Relaxed point defects in OC35Al2Si34 (Amm2)

Each is one defect in a periodic cell, named by the atoms that it adds and removes. Nearby atoms may have rearranged, and its site needn't be the most stable one. Unless it was free, the lattice is the bulk crystal's, which may come from another functional.

Si in place of one O atom (Al6C105O2Si103, charge +4), loosely relaxed in r2SCAN:
216
Lattice="0 0 8.7354 0 -9.2471 4.3677 27.776 0 0" pbc="T T T"
C 6.226 0 0.009
C 21.551 0.001 0.008
Si 3.183 -1.553 1.103
Si 24.594 -1.552 1.102
Si 6.243 -1.545 1.093
Si 9.297 -1.542 1.093
Si 12.356 -1.543 1.096
Si 15.419 -1.543 1.095
Si 18.478 -1.542 1.093
Si 21.533 -1.544 1.093
Al 0 -1.674 1.357
C 4.68 -4.626 2.186
C 7.748 -4.623 2.189
C 10.818 -4.622 2.19
C 13.888 -4.621 2.19
C 16.958 -4.621 2.19
C 20.028 -4.622 2.188
C 23.096 -4.625 2.186
C 1.676 -1.535 2.234
C 4.689 -1.544 2.188
C 7.752 -1.541 2.189
C 10.819 -1.539 2.189
C 13.888 -1.538 2.189
C 16.957 -1.539 2.189
C 20.024 -1.541 2.189
C 23.087 -1.543 2.188
C 26.101 -1.535 2.234
Si 1.722 -3.112 3.179
Si 26.054 -3.112 3.178
Si 1.59 -6.159 3.264
Si 4.695 -6.164 3.279
Si 7.764 -6.165 3.277
Si 10.825 -6.166 3.28
Si 13.888 -6.167 3.281
Si 16.951 -6.165 3.28
Si 20.012 -6.164 3.277
Si 23.081 -6.164 3.278
Si 26.186 -6.159 3.264
Si 4.71 -3.086 3.266
Si 7.765 -3.083 3.274
Si 10.824 -3.083 3.279
Si 13.888 -3.084 3.28
Si 16.952 -3.083 3.278
Si 20.011 -3.083 3.274
Si 23.066 -3.086 3.266
Si 4.7 0 3.273
Si 7.766 0 3.275
Si 10.825 -0.002 3.279
Si 13.888 -0.002 3.28
Si 16.951 -0.001 3.278
Si 20.01 0 3.274
Si 23.076 0 3.273
C 0 -6.186 4.197
O 0 -3.112 4.224
C 3.188 -9.244 4.404
C 9.285 -9.246 4.374
C 12.354 -9.244 4.373
C 15.423 -9.244 4.373
C 18.491 -9.245 4.373
C 24.588 -9.243 4.404
C 3.127 -6.164 4.363
C 6.21 -6.166 4.371
C 9.282 -6.164 4.374
C 12.353 -6.162 4.375
C 15.423 -6.162 4.374
C 18.494 -6.163 4.373
C 21.566 -6.165 4.371
C 24.649 -6.164 4.363
C 3.1 -3.093 4.395
C 6.204 -3.085 4.375
C 9.279 -3.082 4.374
C 12.352 -3.08 4.373
C 15.424 -3.08 4.373
C 18.497 -3.082 4.373
C 21.572 -3.085 4.374
C 24.676 -3.093 4.394
Al 0 -1.542 5.208
Al 0 -4.684 5.425
Si 3.183 -1.527 5.425
Si 24.594 -1.526 5.425
Si 3.177 -7.68 5.47
Si 6.24 -7.702 5.463
Si 9.297 -7.706 5.462
Si 12.356 -7.708 5.464
Si 15.42 -7.707 5.464
Si 18.48 -7.705 5.462
Si 21.536 -7.702 5.462
Si 24.6 -7.679 5.47
Al 0 -7.556 5.524
Si 3.167 -4.651 5.464
Si 24.61 -4.651 5.464
Si 6.236 -4.629 5.46
Si 9.295 -4.625 5.462
Si 12.356 -4.625 5.465
Si 15.42 -4.625 5.465
Si 18.481 -4.624 5.462
Si 21.54 -4.628 5.46
Si 6.235 -1.54 5.452
Si 9.294 -1.542 5.459
Si 12.355 -1.543 5.463
Si 15.42 -1.542 5.463
Si 18.482 -1.541 5.458
Si 21.542 -1.54 5.451
C 1.645 -7.716 6.562
C 4.687 -7.704 6.557
C 7.751 -7.705 6.558
C 10.819 -7.704 6.558
C 13.888 -7.703 6.558
C 16.958 -7.703 6.558
C 20.025 -7.704 6.557
C 23.089 -7.703 6.557
C 26.131 -7.716 6.562
C 1.614 -4.634 6.556
C 4.68 -4.624 6.552
C 7.748 -4.623 6.556
C 10.818 -4.622 6.558
C 13.888 -4.621 6.558
C 16.958 -4.621 6.558
C 20.028 -4.622 6.556
C 23.096 -4.624 6.551
C 26.162 -4.633 6.556
C 1.567 -1.562 6.564
C 26.209 -1.562 6.564
C 4.662 -1.543 6.554
C 7.743 -1.541 6.555
C 10.816 -1.539 6.557
C 13.888 -1.538 6.556
C 16.96 -1.539 6.556
C 20.033 -1.54 6.555
C 23.114 -1.542 6.554
Si 1.605 -9.227 7.642
Si 26.171 -9.227 7.642
Si 1.677 -6.174 7.565
Si 4.704 -6.164 7.637
Si 7.764 -6.164 7.643
Si 10.824 -6.166 7.648
Si 13.888 -6.167 7.649
Si 16.952 -6.165 7.647
Si 20.013 -6.163 7.643
Si 23.073 -6.164 7.636
Si 26.099 -6.173 7.564
Si 1.696 -3.168 7.632
Si 26.08 -3.168 7.632
Si 4.71 -3.089 7.64
Si 7.766 -3.083 7.643
Si 10.825 -3.083 7.647
Si 13.888 -3.084 7.648
Si 16.951 -3.083 7.647
Si 20.01 -3.083 7.643
Si 23.066 -3.088 7.64
Si 7.774 0 7.64
Si 10.827 -0.001 7.646
Si 13.888 -0.002 7.648
Si 16.949 -0.001 7.645
Si 0 -1.315 7.668
C 0 -9.217 8.55
O 0 -6.125 8.604
C 0 -2.958 8.559
C 3.131 -9.243 8.742
C 6.21 -9.246 8.738
C 9.282 -9.245 8.741
C 12.353 -9.244 8.741
C 15.423 -9.244 8.74
C 18.494 -9.245 8.74
C 21.566 -9.245 8.738
C 24.646 -9.242 8.742
C 3.107 -6.162 8.741
C 6.205 -6.162 8.743
C 9.28 -6.163 8.742
C 12.353 -6.162 8.742
C 15.424 -6.162 8.742
C 18.496 -6.162 8.742
C 21.571 -6.161 8.742
C 24.669 -6.161 8.741
C 3.152 -3.084 8.746
C 6.214 -3.082 8.738
C 9.282 -3.081 8.74
C 12.353 -3.08 8.741
C 15.423 -3.079 8.741
C 18.494 -3.08 8.74
C 21.562 -3.081 8.737
C 24.624 -3.084 8.745
Al 0 -7.763 9.818
Si 3.181 -7.705 9.814
Si 6.241 -7.705 9.825
Si 9.297 -7.706 9.829
Si 12.356 -7.708 9.832
Si 15.419 -7.708 9.832
Si 18.479 -7.706 9.828
Si 21.535 -7.704 9.825
Si 24.595 -7.705 9.814
Al 0 -4.589 9.806
Si 3.168 -4.625 9.834
Si 6.236 -4.622 9.829
Si 9.295 -4.623 9.83
Si 12.356 -4.625 9.832
Si 15.42 -4.624 9.832
Si 18.481 -4.622 9.83
Si 21.54 -4.621 9.829
Si 24.608 -4.625 9.834
C 1.642 -7.671 10.902
C 4.686 -7.702 10.918
C 7.751 -7.705 10.924
C 10.819 -7.704 10.926
C 13.888 -7.703 10.925
C 16.958 -7.703 10.925
C 20.025 -7.704 10.923
C 23.09 -7.702 10.918
C 26.134 -7.671 10.901
C 1.621 -4.624 10.903
C 26.155 -4.624 10.903
Si 1.87 -9.155 11.909
Si 25.906 -9.154 11.909
Si 4.744 -9.241 11.998
Si 20.002 -9.246 12.007
Si 23.032 -9.241 11.998

Si in place of one O atom (Al6C105O2Si103, charge -2), loosely relaxed in r2SCAN:
216
Lattice="0 0 8.7354 0 -9.2471 4.3677 27.776 0 0" pbc="T T T"
C 3.202 -0.001 0.007
C 6.245 0 0.003
C 9.298 0 0.001
C 18.48 0 0.001
C 21.533 -0.001 0.003
C 24.576 -0.001 0.007
Si 3.128 -1.544 1.098
Si 6.211 -1.542 1.094
Si 9.282 -1.542 1.091
Si 12.353 -1.542 1.09
Si 15.425 -1.542 1.09
Si 18.496 -1.542 1.091
Si 21.567 -1.542 1.094
Si 24.65 -1.544 1.098
Al 0.001 -1.81 1.237
C 1.637 -4.632 2.199
C 4.694 -4.625 2.186
C 7.757 -4.624 2.184
C 20.021 -4.625 2.184
C 23.083 -4.626 2.186
C 26.141 -4.633 2.199
C 4.696 -1.543 2.187
C 7.761 -1.542 2.185
C 10.825 -1.541 2.183
C 13.889 -1.541 2.182
C 16.953 -1.542 2.183
C 20.017 -1.542 2.185
C 23.082 -1.544 2.187
C 1.68 -1.575 2.269
C 26.098 -1.575 2.269
Si 1.677 -3.106 3.219
Si 26.1 -3.106 3.219
Si 1.567 -6.172 3.264
Si 4.658 -6.17 3.278
Si 7.74 -6.165 3.276
Si 10.815 -6.165 3.274
Si 13.889 -6.165 3.273
Si 16.962 -6.165 3.274
Si 20.037 -6.166 3.276
Si 23.12 -6.171 3.278
Si 26.211 -6.172 3.264
Si 4.673 -3.091 3.269
Si 7.742 -3.083 3.274
Si 10.815 -3.083 3.274
Si 13.889 -3.083 3.273
Si 16.962 -3.083 3.274
Si 20.036 -3.083 3.274
Si 23.104 -3.091 3.269
Si 4.667 -0.001 3.275
Si 7.745 -0.001 3.275
Si 10.817 0 3.274
Si 13.889 0 3.273
Si 16.961 0 3.274
Si 20.033 -0.001 3.275
Si 23.111 -0.001 3.275
C 0.001 -6.053 4.218
O 0.001 -3.059 4.242
C 0.001 0 4.23
C 3.134 -6.175 4.375
C 6.218 -6.165 4.369
C 9.288 -6.165 4.367
C 12.356 -6.165 4.366
C 15.422 -6.165 4.366
C 18.489 -6.165 4.367
C 21.56 -6.165 4.369
C 24.643 -6.175 4.375
C 3.143 -3.12 4.383
C 6.219 -3.083 4.37
C 9.289 -3.083 4.367
C 12.356 -3.083 4.365
C 15.422 -3.083 4.365
C 18.489 -3.083 4.367
C 21.558 -3.083 4.37
C 24.635 -3.12 4.383
C 3.155 0 4.37
C 6.226 0 4.368
C 9.292 0 4.368
C 12.357 0 4.366
C 15.421 0 4.366
C 18.486 0 4.368
C 21.552 0 4.368
C 24.622 0 4.37
Al 0.001 -4.616 5.447
Si 3.158 -1.556 5.437
Si 24.62 -1.557 5.437
Si 3.127 -7.704 5.467
Si 6.211 -7.706 5.462
Si 9.282 -7.706 5.459
Si 12.353 -7.706 5.457
Si 15.425 -7.706 5.457
Si 18.496 -7.706 5.459
Si 21.567 -7.706 5.461
Si 24.651 -7.705 5.467
Si 3.135 -4.65 5.47
Si 24.642 -4.651 5.47
Si 6.207 -4.624 5.46
Si 9.279 -4.624 5.459
Si 12.352 -4.624 5.457
Si 15.425 -4.624 5.457
Si 18.499 -4.624 5.459
Si 21.57 -4.625 5.46
Al 0.001 -1.474 5.466
Si 6.215 -1.54 5.46
Si 9.283 -1.542 5.458
Si 12.353 -1.542 5.457
Si 15.424 -1.542 5.457
Si 18.495 -1.542 5.458
Si 21.562 -1.541 5.46
Al 0.001 -7.434 5.612
C 13.889 -7.706 6.55
C 10.823 -4.624 6.55
C 13.889 -4.624 6.549
C 16.955 -4.624 6.55
C 1.686 -1.596 6.494
C 26.092 -1.596 6.494
C 4.705 -1.544 6.549
C 13.889 -1.541 6.549
C 23.072 -1.544 6.548
C 1.68 -7.67 6.642
C 4.696 -7.705 6.554
C 7.761 -7.705 6.553
C 10.825 -7.706 6.551
C 16.953 -7.706 6.551
C 20.017 -7.705 6.553
C 23.081 -7.705 6.554
C 26.098 -7.67 6.641
C 1.634 -4.613 6.567
C 4.694 -4.623 6.553
C 7.757 -4.623 6.552
C 20.021 -4.623 6.552
C 23.083 -4.623 6.553
C 26.144 -4.613 6.567
C 7.764 -1.542 6.552
C 10.825 -1.541 6.55
C 16.952 -1.541 6.55
C 20.013 -1.542 6.552
Si 1.769 -0.002 7.478
Si 26.009 -0.003 7.478
Si 1.573 -9.246 7.646
Si 26.205 -9.246 7.646
Si 4.673 -6.158 7.635
Si 7.742 -6.165 7.642
Si 10.815 -6.165 7.642
Si 13.889 -6.165 7.641
Si 16.962 -6.165 7.642
Si 20.036 -6.165 7.642
Si 23.104 -6.158 7.635
Si 1.68 -6.139 7.59
Si 26.098 -6.14 7.59
Si 1.566 -3.075 7.631
Si 4.658 -3.078 7.645
Si 7.74 -3.082 7.643
Si 10.815 -3.083 7.642
Si 13.889 -3.083 7.641
Si 16.962 -3.083 7.642
Si 20.037 -3.083 7.643
Si 23.119 -3.078 7.645
Si 26.212 -3.075 7.631
Si 4.701 -0.001 7.646
Si 7.755 -0.001 7.644
Si 10.819 0 7.642
Si 13.889 0 7.641
Si 16.958 -0.001 7.642
Si 20.022 -0.001 7.644
Si 23.077 -0.001 7.646
O 0.001 -6.188 8.613
C 0.001 -3.193 8.585
C 6.219 -6.165 8.738
C 9.289 -6.165 8.735
C 12.356 -6.165 8.733
C 15.422 -6.165 8.733
C 18.489 -6.165 8.735
C 21.559 -6.165 8.738
C 3.145 -6.128 8.749
C 24.633 -6.128 8.749
C 3.135 -3.073 8.742
C 6.218 -3.083 8.737
C 9.288 -3.083 8.735
C 12.356 -3.083 8.733
C 15.422 -3.083 8.733
C 18.489 -3.083 8.735
C 21.56 -3.083 8.737
C 24.643 -3.073 8.742
C 12.358 0 8.734
C 15.42 0 8.734
Al 0.001 -7.775 9.839
Si 3.159 -7.692 9.806
Si 6.216 -7.707 9.828
Si 9.283 -7.706 9.826
Si 12.353 -7.706 9.825
Si 15.424 -7.706 9.825
Si 18.495 -7.706 9.826
Si 21.562 -7.708 9.828
Si 24.619 -7.692 9.806
Al 0.001 -4.633 9.814
Si 3.137 -4.598 9.837
Si 6.207 -4.624 9.828
Si 9.279 -4.624 9.826
Si 12.352 -4.624 9.825
Si 15.425 -4.624 9.825
Si 18.499 -4.624 9.826
Si 21.57 -4.624 9.828
Si 24.641 -4.598 9.837
C 4.706 -7.704 10.916
C 7.764 -7.706 10.92
C 10.826 -7.706 10.918
C 13.889 -7.706 10.917
C 16.952 -7.706 10.918
C 20.013 -7.706 10.92
C 23.072 -7.705 10.916
C 1.69 -7.649 10.867
C 26.087 -7.65 10.867
C 10.823 -4.624 10.918
C 13.889 -4.624 10.917
C 16.955 -4.624 10.917
Si 0.001 -9.241 13.062

Si in place of one O atom (Al6C105O2Si103, charge +3, atomic moments summing to 0.4 μB), loosely relaxed in r2SCAN:
216
Lattice="0 0 8.7354 0 -9.2471 4.3677 27.776 0 0" pbc="T T T"
C 6.233 0.001 0.009
C 12.355 0.001 0.008
C 15.422 0 0.006
C 18.487 -0.001 0.004
C 21.544 -0.002 0.005
Si 24.591 -1.552 1.1
Si 3.187 -1.549 1.106
Si 6.249 -1.542 1.096
Si 9.304 -1.54 1.095
Si 12.36 -1.541 1.096
Si 15.416 -1.541 1.094
Si 18.472 -1.543 1.091
Si 21.528 -1.545 1.091
Al 0.004 -1.668 1.362
C 4.681 -4.623 2.186
C 7.75 -4.622 2.19
C 10.819 -4.622 2.192
C 13.888 -4.623 2.191
C 16.957 -4.623 2.189
C 20.026 -4.624 2.186
C 1.679 -1.534 2.239
C 4.693 -1.543 2.192
C 7.755 -1.54 2.192
C 10.821 -1.54 2.192
C 13.888 -1.541 2.191
C 16.956 -1.541 2.189
C 20.021 -1.543 2.187
C 23.084 -1.546 2.186
C 26.1 -1.535 2.233
Si 1.721 -3.111 3.183
Si 26.052 -3.113 3.176
Si 1.59 -6.16 3.263
Si 4.697 -6.163 3.28
Si 7.769 -6.163 3.278
Si 10.83 -6.164 3.28
Si 13.888 -6.165 3.279
Si 16.946 -6.165 3.277
Si 20.007 -6.166 3.274
Si 23.079 -6.167 3.275
Si 26.186 -6.164 3.26
Si 4.711 -3.085 3.27
Si 7.77 -3.082 3.277
Si 10.83 -3.082 3.279
Si 13.888 -3.082 3.279
Si 16.947 -3.083 3.277
Si 20.006 -3.084 3.272
Si 23.064 -3.089 3.264
Si 10.831 0.001 3.279
Si 13.888 0 3.279
Si 16.945 0 3.277
Si 20.004 -0.001 3.273
Si 23.073 -0.002 3.273
C 0 -6.188 4.196
O 0.004 -3.111 4.223
C 3.207 -9.242 4.406
C 9.29 -9.246 4.375
C 24.574 -9.246 4.398
C 3.128 -6.162 4.365
C 6.213 -6.164 4.373
C 9.284 -6.163 4.375
C 12.354 -6.164 4.376
C 15.422 -6.164 4.374
C 18.492 -6.165 4.371
C 21.564 -6.167 4.368
C 24.648 -6.166 4.36
C 3.102 -3.091 4.397
C 6.207 -3.084 4.377
C 9.282 -3.082 4.376
C 12.353 -3.082 4.376
C 15.423 -3.082 4.374
C 18.494 -3.083 4.372
C 21.569 -3.087 4.372
C 24.671 -3.095 4.389
C 15.422 0 4.374
C 18.491 0 4.372
C 21.561 0 4.368
Al -0.002 -1.543 5.218
Al 0 -4.687 5.424
Si 3.18 -1.522 5.432
Si 24.594 -1.528 5.425
Si 3.182 -7.68 5.472
Si 6.246 -7.701 5.464
Si 9.303 -7.704 5.463
Si 12.36 -7.705 5.463
Si 15.417 -7.706 5.462
Si 18.473 -7.706 5.459
Si 21.531 -7.704 5.459
Si 24.596 -7.684 5.465
Al 0.003 -7.566 5.518
Si 24.609 -4.652 5.46
Si 3.167 -4.648 5.466
Si 6.239 -4.627 5.463
Si 9.3 -4.623 5.463
Si 12.359 -4.623 5.464
Si 15.417 -4.624 5.462
Si 18.476 -4.625 5.46
Si 21.537 -4.63 5.458
Si 6.238 -1.538 5.455
Si 9.299 -1.54 5.461
Si 12.359 -1.541 5.463
Si 15.417 -1.541 5.462
Si 18.476 -1.542 5.457
Si 21.538 -1.541 5.451
C 23.095 -4.626 6.548
C 26.199 -1.572 6.544
C 1.647 -7.716 6.562
C 4.691 -7.703 6.559
C 7.755 -7.704 6.559
C 10.821 -7.704 6.56
C 13.888 -7.705 6.559
C 16.956 -7.706 6.557
C 20.022 -7.706 6.555
C 23.087 -7.706 6.553
C 26.131 -7.719 6.557
C 1.613 -4.631 6.559
C 4.681 -4.623 6.554
C 7.75 -4.622 6.558
C 10.819 -4.622 6.559
C 13.888 -4.623 6.559
C 16.957 -4.624 6.557
C 20.026 -4.624 6.553
C 26.162 -4.634 6.555
C 1.568 -1.562 6.556
C 4.665 -1.54 6.557
C 7.746 -1.539 6.558
C 10.818 -1.54 6.559
C 13.888 -1.541 6.559
C 16.958 -1.541 6.557
C 20.03 -1.542 6.553
C 23.109 -1.544 6.551
Si 1.607 -9.226 7.646
Si 4.704 -9.246 7.646
Si 7.773 -9.246 7.646
Si 26.169 -9.228 7.643
Si 1.676 -6.173 7.566
Si 4.706 -6.164 7.639
Si 7.769 -6.162 7.645
Si 10.829 -6.163 7.647
Si 13.888 -6.165 7.647
Si 16.947 -6.165 7.645
Si 20.008 -6.165 7.64
Si 23.071 -6.167 7.633
Si 26.098 -6.176 7.56
Si 1.69 -3.156 7.628
Si 26.083 -3.158 7.623
Si 4.71 -3.087 7.643
Si 7.771 -3.082 7.645
Si 10.83 -3.082 7.647
Si 13.888 -3.082 7.646
Si 16.946 -3.083 7.644
Si 20.005 -3.084 7.641
Si 23.065 -3.089 7.638
Si 13.888 0 7.647
Si 16.944 0 7.644
Si 19.996 0 7.64
Si -0.001 -1.275 7.686
C 0 -9.219 8.551
O 0.003 -6.122 8.602
C -0.002 -2.942 8.557
C 3.133 -9.24 8.743
C 6.215 -9.244 8.741
C 9.285 -9.245 8.743
C 12.354 -9.246 8.743
C 24.642 -9.243 8.738
C 3.107 -6.162 8.743
C 6.207 -6.161 8.744
C 9.282 -6.162 8.743
C 12.354 -6.164 8.743
C 15.423 -6.164 8.742
C 18.494 -6.164 8.739
C 21.569 -6.164 8.738
C 24.668 -6.165 8.737
C 3.15 -3.081 8.745
C 6.215 -3.08 8.74
C 9.284 -3.08 8.742
C 12.354 -3.081 8.743
C 15.422 -3.082 8.742
C 18.492 -3.083 8.738
C 21.56 -3.083 8.736
C 24.625 -3.084 8.741
Al 0.001 -7.766 9.825
Si 3.181 -7.706 9.822
Si 6.245 -7.703 9.828
Si 9.303 -7.704 9.83
Si 12.36 -7.705 9.831
Si 15.416 -7.706 9.83
Si 18.473 -7.706 9.826
Si 21.531 -7.706 9.823
Si 24.595 -7.708 9.815
Al 0 -4.581 9.803
Si 3.169 -4.623 9.833
Si 6.24 -4.621 9.83
Si 9.3 -4.622 9.831
Si 12.359 -4.623 9.831
Si 15.417 -4.623 9.83
Si 18.476 -4.624 9.827
Si 21.536 -4.624 9.826
Si 24.607 -4.626 9.828
C 1.646 -7.673 10.905
C 4.691 -7.701 10.92
C 7.755 -7.704 10.925
C 10.821 -7.704 10.927
C 13.888 -7.705 10.927
C 16.956 -7.706 10.924
C 20.021 -7.706 10.92
C 23.085 -7.704 10.915
C 26.129 -7.674 10.898
C 1.62 -4.622 10.903
C 23.094 -4.628 10.917
C 26.155 -4.626 10.899
Si 1.863 -9.157 11.935
Si 25.912 -9.165 11.917
Si 4.749 -9.239 12.006
Si 7.781 -9.245 12.012
Si 10.833 -9.246 12.015
Si 23.028 -9.242 12

Si in place of one O atom (Al6C105O2Si103, charge +1, atomic moments summing to 0.5 μB), loosely relaxed in r2SCAN:
216
Lattice="0 0 8.7354 0 -9.2471 4.3677 27.776 0 0" pbc="T T T"
C 3.225 -0.001 0.01
C 6.255 0 0.003
C 9.302 -0.001 0
C 24.554 -0.005 0.006
Si 3.183 -1.547 1.102
Si 6.247 -1.543 1.091
Si 9.302 -1.542 1.089
Si 12.359 -1.543 1.087
Si 15.417 -1.544 1.086
Si 18.474 -1.545 1.086
Si 21.529 -1.546 1.087
Si 24.593 -1.55 1.098
Al 0.002 -1.793 1.6
C 4.711 -1.544 2.186
C 7.768 -1.542 2.185
C 10.827 -1.543 2.183
C 13.888 -1.544 2.182
C 16.949 -1.545 2.182
C 20.008 -1.546 2.182
C 23.066 -1.548 2.183
C 1.734 -1.557 2.31
C 26.044 -1.558 2.306
Si 1.741 -3.127 3.237
Si 26.029 -3.13 3.23
Si 1.583 -6.187 3.257
Si 4.686 -6.165 3.277
Si 7.763 -6.165 3.272
Si 10.826 -6.166 3.271
Si 13.888 -6.168 3.27
Si 16.95 -6.168 3.27
Si 20.014 -6.168 3.269
Si 23.09 -6.169 3.274
Si 26.193 -6.19 3.256
Si 4.717 -3.096 3.261
Si 7.769 -3.084 3.271
Si 10.828 -3.085 3.271
Si 13.888 -3.086 3.27
Si 16.948 -3.086 3.27
Si 20.007 -3.087 3.268
Si 23.058 -3.1 3.256
Si 7.77 0 3.272
Si 10.829 -0.002 3.272
Si 13.888 -0.003 3.27
Si 16.947 -0.003 3.27
Si 20.006 -0.003 3.269
C 0 -6.229 4.21
O 0.007 -3.115 4.247
C 3.129 -6.166 4.37
C 6.22 -6.163 4.367
C 9.29 -6.166 4.367
C 12.356 -6.167 4.366
C 15.42 -6.168 4.365
C 18.486 -6.168 4.364
C 21.556 -6.166 4.363
C 24.647 -6.169 4.367
C 3.165 -3.121 4.39
C 6.227 -3.086 4.369
C 9.293 -3.085 4.368
C 12.356 -3.085 4.366
C 15.42 -3.086 4.365
C 18.483 -3.087 4.365
C 21.548 -3.089 4.365
C 24.608 -3.125 4.385
C 6.232 0.001 4.366
C 9.295 -0.001 4.367
C 12.357 -0.002 4.366
C 15.419 -0.003 4.365
C 18.481 -0.003 4.365
C 21.544 -0.003 4.362
Al 0.001 -4.701 5.431
Al -0.001 -1.512 5.4
Si 3.212 -1.543 5.418
Si 24.563 -1.548 5.414
Al 0.002 -7.672 5.519
Si 3.167 -7.7 5.46
Si 6.241 -7.703 5.457
Si 9.3 -7.706 5.456
Si 12.358 -7.708 5.455
Si 15.417 -7.709 5.454
Si 18.476 -7.709 5.453
Si 21.535 -7.707 5.453
Si 24.611 -7.704 5.456
Si 24.616 -4.653 5.478
Si 3.16 -4.649 5.481
Si 6.233 -4.626 5.459
Si 9.296 -4.626 5.457
Si 12.357 -4.626 5.455
Si 15.419 -4.627 5.454
Si 18.48 -4.628 5.454
Si 21.543 -4.63 5.456
Si 6.248 -1.541 5.454
Si 9.302 -1.543 5.455
Si 12.359 -1.544 5.455
Si 15.417 -1.544 5.454
Si 18.474 -1.545 5.453
Si 21.527 -1.544 5.45
C 4.701 -7.703 6.547
C 13.888 -7.708 6.549
C 16.95 -7.709 6.549
C 20.012 -7.709 6.548
C 23.076 -7.707 6.543
C 13.888 -4.626 6.549
C 16.952 -4.627 6.549
C 20.017 -4.628 6.549
C 1.695 -1.581 6.46
C 26.076 -1.587 6.452
C 4.714 -1.542 6.545
C 13.888 -1.544 6.549
C 16.949 -1.545 6.549
C 20.007 -1.546 6.548
C 23.061 -1.546 6.542
C 1.655 -7.717 6.584
C 7.764 -7.705 6.551
C 10.826 -7.707 6.551
C 26.122 -7.72 6.581
C 1.61 -4.608 6.577
C 4.694 -4.626 6.557
C 7.759 -4.624 6.552
C 10.824 -4.625 6.551
C 23.082 -4.629 6.553
C 26.166 -4.61 6.574
C 7.769 -1.543 6.551
C 10.827 -1.543 6.55
Si 25.91 -0.001 7.472
Si 4.705 -9.243 7.637
Si 23.071 -9.246 7.633
Si 1.672 -6.16 7.564
Si 4.7 -6.165 7.635
Si 7.763 -6.166 7.639
Si 10.826 -6.166 7.639
Si 13.888 -6.167 7.638
Si 16.95 -6.168 7.637
Si 20.013 -6.17 7.636
Si 23.077 -6.168 7.631
Si 26.102 -6.162 7.559
Si 4.698 -3.08 7.64
Si 7.766 -3.083 7.64
Si 10.827 -3.084 7.639
Si 13.888 -3.085 7.638
Si 16.949 -3.086 7.638
Si 20.01 -3.087 7.637
Si 23.078 -3.083 7.637
Si 1.646 -3.042 7.597
Si 26.129 -3.043 7.594
Si 7.782 -0.001 7.64
Si 10.832 -0.001 7.639
Si 13.888 -0.002 7.638
Si 16.944 -0.003 7.637
Si 19.994 -0.004 7.637
Si 23.026 -0.003 7.637
Si 1.614 -9.23 7.68
Si 26.162 -9.232 7.679
Si 0.001 -0.68 8.383
C 0 -9.242 8.579
O 0.002 -6.095 8.599
C -0.001 -2.773 8.572
C 3.176 -9.236 8.739
C 24.599 -9.239 8.736
C 3.122 -6.152 8.736
C 6.219 -6.167 8.737
C 9.289 -6.165 8.735
C 12.356 -6.167 8.733
C 15.42 -6.168 8.733
C 18.487 -6.168 8.732
C 21.557 -6.17 8.733
C 24.654 -6.156 8.732
C 3.144 -3.071 8.739
C 6.224 -3.083 8.736
C 9.292 -3.083 8.735
C 12.356 -3.084 8.734
C 15.42 -3.085 8.733
C 18.484 -3.086 8.733
C 21.552 -3.086 8.732
C 24.632 -3.074 8.736
C 12.359 -0.002 8.734
C 15.418 -0.003 8.733
C 18.474 -0.004 8.733
C 21.521 -0.004 8.735
Al 0 -7.776 9.839
Si 3.185 -7.699 9.812
Si 6.241 -7.707 9.826
Si 9.299 -7.707 9.824
Si 12.358 -7.708 9.822
Si 15.418 -7.709 9.821
Si 18.477 -7.709 9.821
Si 21.535 -7.711 9.822
Si 24.591 -7.703 9.81
Si 3.157 -4.61 9.823
Si 6.234 -4.625 9.823
Si 9.296 -4.625 9.824
Si 12.357 -4.626 9.822
Si 15.419 -4.627 9.821
Si 18.48 -4.627 9.821
Si 21.542 -4.629 9.819
Si 24.619 -4.614 9.819
Al 0 -4.534 9.786
C 1.673 -7.677 10.884
C 4.706 -7.701 10.918
C 7.766 -7.706 10.919
C 10.826 -7.707 10.918
C 13.888 -7.708 10.917
C 16.95 -7.709 10.916
C 20.01 -7.709 10.916
C 23.07 -7.705 10.915
C 26.103 -7.679 10.881
C 1.619 -4.622 10.914
C 4.691 -4.629 10.909
C 7.758 -4.625 10.918
C 10.824 -4.625 10.918
C 13.888 -4.626 10.917
C 16.952 -4.627 10.916
C 20.018 -4.628 10.915
C 23.084 -4.633 10.905
C 26.157 -4.626 10.911
Si 1.871 -9.24 11.847
Si 4.752 -9.246 12.008
